Relaxed structures: P6/mmm MgB2(0001) on Fm-3m Na2O(110)

10 cells of MgB2(0001) on 4 of Na2O(110), with [1-100] along [001]; the film is strained by +2.8% and +0.7% in the plane and −0.3% along its normal. The learned potential PET-MAD placed the film on the substrate, for up to three pairs of terminations. DFT then relaxed up to 6 Å on each side of the interface, with the rest of the substrate held and the rest of the film rigid, and the same atoms of each slab alone.

The interface (80 B, 40 Mg, 80 Na and 40 O atoms), relaxed in r2SCAN+rVV10:
240
Lattice="0 5.461 0 -15.446 0 0 0 0 44.8" pbc="T T F"
Na -15.443 1.464 6.63
Na -11.582 1.464 6.63
Na -7.72 1.464 6.63
Na -3.859 1.464 6.63
Na -15.444 3.99 6.633
Na -11.583 3.99 6.633
Na -7.721 3.99 6.633
Na -3.86 3.99 6.633
O -13.514 2.729 6.785
O -9.652 2.729 6.785
O -5.79 2.729 6.785
O -1.929 2.729 6.785
O -11.585 5.46 8.521
O -7.723 5.46 8.521
O -3.861 5.46 8.521
O 0 5.46 8.521
Na -13.514 1.36 8.606
Na -9.653 1.36 8.606
Na -5.791 1.36 8.606
Na -1.93 1.36 8.606
Na -13.515 4.098 8.605
Na -9.654 4.098 8.605
Na -5.792 4.098 8.605
Na -1.931 4.098 8.605
Na -11.584 1.367 10.516
Na -7.723 1.367 10.516
Na -3.861 1.367 10.516
Na 0 1.367 10.516
O -13.514 2.73 10.534
O -9.652 2.73 10.534
O -5.791 2.73 10.534
O -1.929 2.73 10.534
Na -11.585 4.093 10.516
Na -7.723 4.093 10.516
Na -3.862 4.093 10.516
Na 0 4.093 10.516
O -11.585 0 12.436
O -7.723 0 12.436
O -3.862 0 12.436
O 0 0 12.436
Na -13.515 1.365 12.436
Na -9.654 1.365 12.436
Na -5.792 1.365 12.436
Na -1.931 1.365 12.436
Na -13.515 4.096 12.436
Na -9.654 4.096 12.436
Na -5.792 4.096 12.436
Na -1.931 4.096 12.436
Na -11.585 1.365 14.367
Na -7.723 1.365 14.367
Na -3.862 1.365 14.367
Na 0 1.365 14.367
O -13.515 2.731 14.367
O -9.654 2.731 14.367
O -5.792 2.731 14.367
O -1.931 2.731 14.367
Na -11.585 4.096 14.367
Na -7.723 4.096 14.367
Na -3.862 4.096 14.367
Na 0 4.096 14.367
O -11.585 0 16.297
O -7.723 0 16.297
O -3.862 0 16.297
O 0 0 16.297
Na -13.515 1.365 16.297
Na -9.654 1.365 16.297
Na -5.792 1.365 16.297
Na -1.931 1.365 16.297
Na -13.515 4.096 16.297
Na -9.654 4.096 16.297
Na -5.792 4.096 16.297
Na -1.931 4.096 16.297
Na -11.585 1.365 18.228
Na -7.723 1.365 18.228
Na -3.862 1.365 18.228
Na 0 1.365 18.228
O -13.515 2.731 18.228
O -9.654 2.731 18.228
O -5.792 2.731 18.228
O -1.931 2.731 18.228
Na -11.585 4.096 18.228
Na -7.723 4.096 18.228
Na -3.862 4.096 18.228
Na 0 4.096 18.228
Na -5.801 1.351 20.143
Na -1.922 1.35 20.143
Na -13.519 4.086 20.149
Na -9.65 4.086 20.149
Na -13.532 1.358 20.152
Na -9.637 1.358 20.152
Na -5.782 4.085 20.189
Na -1.941 4.084 20.189
O -3.861 5.444 20.157
O -15.434 5.458 20.192
O -11.584 5.454 20.181
O -7.735 5.458 20.192
Na -3.861 1.338 22.012
Na -11.584 1.371 22.048
Na -7.668 1.419 22.096
Na -0.054 1.419 22.097
O -13.503 2.711 22.099
O -9.666 2.711 22.099
O -5.816 2.702 22.109
O -1.906 2.701 22.109
Na -3.861 3.953 22.15
Na -15.412 4.118 22.101
Na -11.584 4.053 22.055
Na -7.757 4.118 22.102
O -3.864 5.38 23.786
Na -13.516 1.258 23.928
Na -9.652 1.258 23.928
O -11.584 5.354 23.948
O -7.636 0.138 24.023
O -0.086 0.137 24.024
Na -5.612 1.219 24.111
Na -2.112 1.214 24.114
Na -13.34 3.855 24.233
Na -9.828 3.855 24.233
Na -6.347 3.8 24.301
Na -1.371 3.796 24.302
B -3.862 4.813 25.012
B -7.71 0.38 25.434
B -0.012 0.379 25.435
B -11.584 5.451 25.379
B -7.078 1.904 26.112
B -0.643 1.903 26.113
B -11.583 2.362 26.149
B -13.147 0.168 26.211
B -10.019 0.168 26.211
B -3.86 2.433 26.185
B -4.734 4.036 26.192
B -2.986 4.036 26.19
B -13.13 1.983 26.316
B -10.036 1.984 26.316
B -5.518 2.501 26.279
B -2.202 2.501 26.28
B -14.645 2.833 26.274
B -8.522 2.833 26.273
B -14.515 4.639 26.289
B -8.652 4.64 26.288
Mg -6.925 3.667 27.903
Mg -0.795 3.667 27.903
Mg -5.391 0.901 28.004
Mg -2.329 0.901 28.005
Mg -14.643 0.982 28.019
Mg -8.523 0.982 28.019
Mg -13.15 3.723 28.043
Mg -10.015 3.723 28.043
Mg -11.583 0.979 28.118
Mg -3.859 3.65 28.297
B -6.953 0.065 29.703
B -3.86 0.078 29.75
B -0.766 0.065 29.704
B -6.951 1.857 29.726
B -0.768 1.857 29.726
B -14.679 2.811 29.744
B -11.583 2.804 29.741
B -8.486 2.811 29.744
B -14.673 4.581 29.741
B -11.582 4.583 29.723
B -8.492 4.581 29.741
B -5.437 4.586 29.736
B -2.282 4.587 29.736
B -13.136 0.073 29.762
B -10.03 0.073 29.763
B -3.86 1.826 29.757
B -13.129 1.855 29.758
B -10.036 1.855 29.757
B -5.438 2.782 29.763
B -2.281 2.782 29.764
Mg -14.672 0.96 31.506
Mg -11.583 0.96 31.506
Mg -8.493 0.96 31.506
Mg -5.404 0.96 31.506
Mg -2.315 0.96 31.506
Mg -13.127 3.69 31.506
Mg -10.038 3.69 31.506
Mg -6.949 3.69 31.506
Mg -3.86 3.69 31.506
Mg -0.77 3.69 31.506
B -13.127 0.049 33.246
B -10.038 0.049 33.246
B -6.949 0.049 33.246
B -3.86 0.049 33.246
B -0.77 0.049 33.246
B -13.127 1.872 33.246
B -10.038 1.872 33.246
B -6.949 1.872 33.246
B -3.859 1.872 33.246
B -0.77 1.872 33.246
B -14.672 2.779 33.246
B -11.582 2.779 33.246
B -8.493 2.779 33.246
B -5.404 2.779 33.246
B -2.315 2.779 33.246
B -14.672 4.602 33.246
B -11.582 4.602 33.246
B -8.493 4.602 33.246
B -5.404 4.602 33.246
B -2.315 4.602 33.246
Mg -14.673 0.962 34.929
Mg -11.584 0.962 34.929
Mg -8.494 0.962 34.929
Mg -5.405 0.962 34.929
Mg -2.316 0.962 34.929
Mg -13.128 3.693 34.929
Mg -10.039 3.693 34.929
Mg -6.95 3.693 34.929
Mg -3.861 3.693 34.929
Mg -0.771 3.693 34.929
B -13.128 0.05 36.668
B -10.039 0.05 36.668
B -6.95 0.05 36.668
B -3.861 0.05 36.668
B -0.771 0.05 36.668
B -13.127 1.873 36.666
B -10.038 1.873 36.666
B -6.948 1.873 36.666
B -3.859 1.873 36.666
B -0.77 1.873 36.666
B -14.673 2.78 36.668
B -11.584 2.78 36.668
B -8.495 2.78 36.668
B -5.405 2.78 36.668
B -2.316 2.78 36.668
B -14.671 4.603 36.666
B -11.582 4.603 36.666
B -8.493 4.603 36.666
B -5.404 4.603 36.666
B -2.314 4.603 36.666
Mg -14.673 0.962 38.282
Mg -11.584 0.962 38.282
Mg -8.494 0.962 38.282
Mg -5.405 0.962 38.282
Mg -2.316 0.962 38.282
Mg -13.128 3.692 38.282
Mg -10.039 3.692 38.282
Mg -6.95 3.692 38.282
Mg -3.861 3.692 38.282
Mg -0.771 3.692 38.282

The strained slab of P6/mmm MgB2(0001) alone (80 B and 40 Mg atoms), relaxed in r2SCAN+rVV10:
120
Lattice="0 5.461 0 -15.446 0 0 0 0 25.6" pbc="T T F"
B -12.025 0.245 6.646
B -7.73 0.66 6.609
B -11.383 1.777 6.676
B -4.801 4.136 6.715
B -13.609 5.382 6.74
B -0.171 0.081 6.776
B -10.295 0.379 6.778
B -13.103 1.575 6.842
B -6.992 2.101 6.801
B -9.88 2.172 6.833
B -2.688 4.094 6.751
B -14.715 4.215 6.796
B -8.794 4.891 6.772
B -3.764 5.366 6.808
B -3.804 1.74 6.891
B -0.674 1.685 6.904
B -14.579 2.485 6.895
B -2.213 2.504 6.886
B -5.364 2.618 6.859
B -8.514 3.07 6.86
Mg -5.399 0.931 8.579
Mg -2.292 0.853 8.623
Mg -0.768 3.592 8.557
Mg -13.153 3.656 8.591
Mg -6.936 3.697 8.61
Mg -10.023 3.761 8.654
Mg -14.672 0.946 8.821
Mg -8.521 1.034 8.783
Mg -3.844 3.577 8.831
Mg -11.58 0.969 8.925
B -13.141 0.032 10.413
B -3.86 0.049 10.396
B -0.787 0.037 10.401
B -10.018 0.055 10.416
B -6.934 0.054 10.363
B -6.926 1.848 10.394
B -3.853 1.8 10.406
B -0.785 1.835 10.422
B -13.138 1.86 10.416
B -10.026 1.868 10.432
B -14.683 2.793 10.415
B -11.585 2.798 10.379
B -8.482 2.807 10.405
B -5.421 2.766 10.4
B -2.295 2.759 10.415
B -14.677 4.553 10.408
B -11.591 4.568 10.368
B -8.478 4.578 10.403
B -5.406 4.571 10.376
B -2.297 4.557 10.395
Mg -14.67 0.942 12.166
Mg -11.581 0.942 12.166
Mg -8.492 0.942 12.166
Mg -5.403 0.942 12.166
Mg -2.313 0.942 12.166
Mg -13.126 3.672 12.166
Mg -10.037 3.672 12.166
Mg -6.947 3.672 12.166
Mg -3.858 3.672 12.166
Mg -0.769 3.672 12.166
B -13.126 0.031 13.905
B -10.036 0.031 13.905
B -6.947 0.031 13.905
B -3.858 0.031 13.905
B -0.769 0.031 13.905
B -13.126 1.854 13.906
B -10.036 1.854 13.906
B -6.947 1.854 13.906
B -3.858 1.854 13.906
B -0.769 1.854 13.906
B -14.67 2.761 13.905
B -11.581 2.761 13.905
B -8.492 2.761 13.905
B -5.403 2.761 13.905
B -2.313 2.761 13.905
B -14.67 4.584 13.906
B -11.581 4.584 13.906
B -8.492 4.584 13.906
B -5.403 4.584 13.906
B -2.313 4.584 13.906
Mg -14.671 0.945 15.589
Mg -11.582 0.945 15.589
Mg -8.493 0.945 15.589
Mg -5.404 0.945 15.589
Mg -2.314 0.945 15.589
Mg -13.127 3.675 15.589
Mg -10.037 3.675 15.589
Mg -6.948 3.675 15.589
Mg -3.859 3.675 15.589
Mg -0.77 3.675 15.589
B -13.127 0.032 17.328
B -10.038 0.032 17.328
B -6.948 0.032 17.328
B -3.859 0.032 17.328
B -0.77 0.032 17.328
B -13.125 1.855 17.326
B -10.036 1.855 17.326
B -6.947 1.855 17.326
B -3.858 1.855 17.326
B -0.768 1.855 17.326
B -14.671 2.763 17.328
B -11.582 2.763 17.328
B -8.493 2.763 17.328
B -5.404 2.763 17.328
B -2.314 2.763 17.328
B -14.67 4.585 17.326
B -11.581 4.585 17.326
B -8.492 4.585 17.326
B -5.402 4.585 17.326
B -2.313 4.585 17.326
Mg -14.671 0.944 18.942
Mg -11.582 0.944 18.942
Mg -8.493 0.944 18.942
Mg -5.404 0.944 18.942
Mg -2.314 0.944 18.942
Mg -13.127 3.674 18.942
Mg -10.037 3.674 18.942
Mg -6.948 3.674 18.942
Mg -3.859 3.674 18.942
Mg -0.77 3.674 18.942

The interface (80 B, 40 Mg, 80 Na and 40 O atoms), relaxed in r2SCAN+rVV10:
240
Lattice="0 5.461 0 -15.446 0 0 0 0 44.8" pbc="T T F"
Na -15.443 1.464 6.548
Na -11.582 1.464 6.548
Na -7.72 1.464 6.548
Na -3.859 1.464 6.548
Na -15.444 3.99 6.551
Na -11.583 3.99 6.551
Na -7.721 3.99 6.551
Na -3.86 3.99 6.551
O -13.514 2.729 6.703
O -9.652 2.729 6.703
O -5.79 2.729 6.703
O -1.929 2.729 6.703
O -11.585 5.46 8.438
O -7.723 5.46 8.438
O -3.861 5.46 8.438
O 0 5.46 8.438
Na -13.514 1.36 8.524
Na -9.653 1.36 8.524
Na -5.791 1.36 8.524
Na -1.93 1.36 8.524
Na -13.515 4.098 8.522
Na -9.654 4.098 8.522
Na -5.792 4.098 8.522
Na -1.931 4.098 8.522
Na -11.584 1.367 10.433
Na -7.723 1.367 10.433
Na -3.861 1.367 10.433
Na 0 1.367 10.433
Na -11.585 4.093 10.434
Na -7.723 4.093 10.434
Na -3.862 4.093 10.434
Na 0 4.093 10.434
O -13.514 2.73 10.451
O -9.652 2.73 10.451
O -5.791 2.73 10.451
O -1.929 2.73 10.451
O -11.585 0 12.353
O -7.723 0 12.353
O -3.862 0 12.353
O 0 0 12.353
Na -13.515 1.365 12.353
Na -9.654 1.365 12.353
Na -5.792 1.365 12.353
Na -1.931 1.365 12.353
Na -13.515 4.096 12.353
Na -9.654 4.096 12.353
Na -5.792 4.096 12.353
Na -1.931 4.096 12.353
Na -11.585 1.365 14.284
Na -7.723 1.365 14.284
Na -3.862 1.365 14.284
Na 0 1.365 14.284
O -13.515 2.731 14.284
O -9.654 2.731 14.284
O -5.792 2.731 14.284
O -1.931 2.731 14.284
Na -11.585 4.096 14.284
Na -7.723 4.096 14.284
Na -3.862 4.096 14.284
Na 0 4.096 14.284
O -11.585 0 16.215
O -7.723 0 16.215
O -3.862 0 16.215
O 0 0 16.215
Na -13.515 1.365 16.215
Na -9.654 1.365 16.215
Na -5.792 1.365 16.215
Na -1.931 1.365 16.215
Na -13.515 4.096 16.215
Na -9.654 4.096 16.215
Na -5.792 4.096 16.215
Na -1.931 4.096 16.215
Na -11.585 1.365 18.145
Na -7.723 1.365 18.145
Na -3.862 1.365 18.145
Na 0 1.365 18.145
O -13.515 2.731 18.145
O -9.654 2.731 18.145
O -5.792 2.731 18.145
O -1.931 2.731 18.145
Na -11.585 4.096 18.145
Na -7.723 4.096 18.145
Na -3.862 4.096 18.145
Na 0 4.096 18.145
O -11.585 0 20.087
O -7.72 0 20.11
O -0.003 0 20.11
Na -13.517 1.365 20.06
Na -9.653 1.365 20.06
Na -5.815 1.364 20.073
Na -1.908 1.364 20.073
Na -13.516 4.097 20.061
Na -9.653 4.097 20.061
Na -5.823 4.098 20.069
Na -1.901 4.098 20.069
O -3.862 5.459 20.139
Na -3.861 4.002 21.934
Na -15.423 1.377 22.041
Na -11.585 1.381 21.988
Na -7.747 1.377 22.039
Na -3.862 1.418 21.98
O -13.51 2.731 21.957
O -9.66 2.731 21.957
O -5.782 2.727 22.016
O -1.942 2.727 22.016
Na -15.425 4.078 22.042
Na -11.585 4.081 21.99
Na -7.745 4.079 22.044
Na -13.463 1.363 23.874
Na -9.706 1.363 23.874
Na -13.466 4.104 23.874
Na -9.705 4.104 23.874
O -11.585 0.002 24.031
Na -5.865 1.374 23.984
Na -1.862 1.373 23.984
Na -5.846 4.108 23.976
Na -1.875 4.108 23.976
O -15.357 0.003 24.093
O -7.812 0.003 24.093
O -3.86 0.027 24.893
Mg -11.584 0.002 26.117
Mg -14.891 0.003 26.159
Mg -8.276 0.003 26.158
Mg -5.229 0.002 26.507
Mg -2.491 0.002 26.507
Mg -13.136 2.733 26.534
Mg -10.031 2.733 26.534
Mg -6.926 2.736 26.532
Mg -3.86 2.73 26.475
Mg -0.794 2.736 26.531
B -13.139 0.89 27.955
B -10.027 0.89 27.955
B -6.934 0.901 28.015
B -0.785 0.901 28.016
B -14.691 1.802 28.016
B -11.584 1.798 27.997
B -8.475 1.802 28.015
B -14.691 3.665 28.017
B -11.583 3.668 27.999
B -8.475 3.665 28.016
B -13.14 4.577 27.955
B -10.028 4.577 27.955
B -6.935 4.566 28.018
B -0.786 4.566 28.018
B -3.86 0.929 28.15
B -5.384 1.818 28.093
B -2.337 1.818 28.093
B -5.383 3.648 28.096
B -2.337 3.648 28.096
B -3.86 4.536 28.149
Mg -14.669 0.003 29.771
Mg -11.583 0.003 29.756
Mg -8.497 0.003 29.771
Mg -5.41 0.003 29.82
Mg -2.31 0.003 29.82
Mg -13.124 2.733 29.766
Mg -10.042 2.733 29.765
Mg -6.96 2.733 29.796
Mg -3.86 2.733 29.834
Mg -0.76 2.733 29.796
B -13.127 0.914 31.505
B -10.038 0.914 31.505
B -6.949 0.914 31.505
B -3.86 0.914 31.505
B -0.771 0.914 31.505
B -14.672 1.822 31.505
B -11.583 1.822 31.505
B -8.494 1.822 31.505
B -5.404 1.822 31.505
B -2.315 1.822 31.505
B -14.672 3.645 31.505
B -11.583 3.645 31.505
B -8.494 3.645 31.505
B -5.404 3.645 31.505
B -2.315 3.645 31.505
B -13.127 4.552 31.505
B -10.038 4.552 31.505
B -6.949 4.552 31.505
B -3.86 4.552 31.505
B -0.771 4.552 31.505
Mg -14.672 0.002 33.245
Mg -11.583 0.002 33.245
Mg -8.494 0.002 33.245
Mg -5.404 0.002 33.245
Mg -2.315 0.002 33.245
Mg -13.127 2.733 33.245
Mg -10.038 2.733 33.245
Mg -6.949 2.733 33.245
Mg -3.86 2.733 33.245
Mg -0.771 2.733 33.245
B -14.672 1.821 34.946
B -11.583 1.821 34.946
B -8.494 1.821 34.946
B -5.405 1.821 34.946
B -2.315 1.821 34.946
B -13.128 4.551 34.946
B -10.039 4.551 34.946
B -6.949 4.551 34.946
B -3.86 4.551 34.946
B -0.771 4.551 34.946
B -13.127 0.914 34.951
B -10.037 0.914 34.951
B -6.948 0.914 34.951
B -3.859 0.914 34.951
B -0.77 0.914 34.951
B -14.671 3.644 34.951
B -11.582 3.644 34.951
B -8.493 3.644 34.951
B -5.404 3.644 34.951
B -2.314 3.644 34.951
Mg -14.674 0.009 36.683
Mg -11.585 0.009 36.683
Mg -8.496 0.009 36.683
Mg -5.407 0.009 36.683
Mg -2.318 0.009 36.683
Mg -13.13 2.739 36.683
Mg -10.041 2.739 36.683
Mg -6.951 2.739 36.683
Mg -3.862 2.739 36.683
Mg -0.773 2.739 36.683
B -13.129 0.917 38.345
B -10.039 0.917 38.345
B -6.95 0.917 38.345
B -3.861 0.917 38.345
B -0.772 0.917 38.345
B -14.67 1.839 38.347
B -11.581 1.839 38.347
B -8.492 1.839 38.347
B -5.403 1.839 38.347
B -2.314 1.839 38.347
B -14.673 3.647 38.345
B -11.584 3.647 38.345
B -8.495 3.647 38.345
B -5.406 3.647 38.345
B -2.316 3.647 38.345
B -13.126 4.57 38.347
B -10.037 4.57 38.347
B -6.947 4.57 38.347
B -3.858 4.57 38.347
B -0.769 4.57 38.347

The strained slab of P6/mmm MgB2(0001) alone (80 B and 40 Mg atoms), relaxed in r2SCAN+rVV10:
120
Lattice="0 5.461 0 -15.446 0 0 0 0 25.6" pbc="T T F"
Mg -13.125 2.728 6.817
Mg -10.036 2.729 6.817
Mg -6.947 2.728 6.818
Mg -3.858 2.728 6.818
Mg -0.768 2.729 6.818
Mg -14.67 5.459 6.817
Mg -11.581 5.459 6.817
Mg -8.492 5.459 6.817
Mg -5.402 5.459 6.818
Mg -2.313 5.459 6.818
B -13.125 0.908 8.436
B -10.036 0.909 8.436
B -6.947 0.908 8.436
B -3.857 0.908 8.436
B -0.768 0.908 8.436
B -14.67 1.818 8.435
B -11.581 1.818 8.436
B -8.492 1.819 8.436
B -5.403 1.818 8.436
B -2.313 1.819 8.435
B -14.669 3.639 8.436
B -11.58 3.639 8.436
B -8.492 3.639 8.436
B -5.402 3.639 8.436
B -2.313 3.639 8.436
B -13.126 4.548 8.436
B -10.036 4.549 8.435
B -6.947 4.548 8.436
B -3.858 4.549 8.435
B -0.768 4.549 8.436
Mg -13.125 2.728 10.19
Mg -10.036 2.729 10.19
Mg -6.947 2.728 10.19
Mg -3.857 2.728 10.189
Mg -0.768 2.728 10.19
Mg -14.669 5.459 10.19
Mg -11.58 5.459 10.19
Mg -8.491 5.459 10.19
Mg -5.402 5.459 10.189
Mg -2.313 5.459 10.189
B -13.125 0.91 11.899
B -10.036 0.91 11.899
B -6.947 0.91 11.899
B -3.857 0.91 11.899
B -0.768 0.91 11.899
B -14.67 1.817 11.899
B -11.581 1.817 11.899
B -8.491 1.817 11.899
B -5.402 1.817 11.899
B -2.313 1.817 11.899
B -14.67 3.64 11.899
B -11.581 3.64 11.899
B -8.491 3.64 11.899
B -5.402 3.64 11.899
B -2.313 3.64 11.899
B -13.125 4.547 11.899
B -10.036 4.547 11.899
B -6.947 4.547 11.899
B -3.857 4.547 11.899
B -0.768 4.547 11.899
Mg -13.125 2.728 13.64
Mg -10.036 2.728 13.64
Mg -6.947 2.728 13.64
Mg -3.858 2.728 13.64
Mg -0.768 2.728 13.64
Mg -14.67 5.458 13.64
Mg -11.581 5.458 13.64
Mg -8.491 5.458 13.64
Mg -5.402 5.458 13.64
Mg -2.313 5.458 13.64
B -13.124 0.909 15.345
B -10.035 0.909 15.345
B -6.946 0.909 15.345
B -3.857 0.909 15.345
B -0.767 0.909 15.345
B -14.67 1.816 15.341
B -11.581 1.816 15.341
B -8.492 1.816 15.341
B -5.402 1.816 15.341
B -2.313 1.816 15.341
B -14.669 3.64 15.345
B -11.58 3.64 15.345
B -8.491 3.64 15.345
B -5.401 3.64 15.345
B -2.312 3.64 15.345
B -13.125 4.546 15.341
B -10.036 4.546 15.341
B -6.947 4.546 15.341
B -3.858 4.546 15.341
B -0.768 4.546 15.341
Mg -14.672 0.004 17.078
Mg -11.583 0.004 17.078
Mg -8.494 0.004 17.078
Mg -5.404 0.004 17.078
Mg -2.315 0.004 17.078
Mg -13.127 2.734 17.078
Mg -10.038 2.734 17.078
Mg -6.949 2.734 17.078
Mg -3.86 2.734 17.078
Mg -0.771 2.734 17.078
B -13.126 0.912 18.739
B -10.037 0.912 18.739
B -6.948 0.912 18.739
B -3.859 0.912 18.739
B -0.769 0.912 18.739
B -14.668 1.835 18.741
B -11.579 1.835 18.741
B -8.49 1.835 18.741
B -5.401 1.835 18.741
B -2.311 1.835 18.741
B -14.671 3.643 18.739
B -11.582 3.643 18.739
B -8.492 3.643 18.739
B -5.403 3.643 18.739
B -2.314 3.643 18.739
B -13.123 4.565 18.741
B -10.034 4.565 18.741
B -6.945 4.565 18.741
B -3.856 4.565 18.741
B -0.767 4.565 18.741
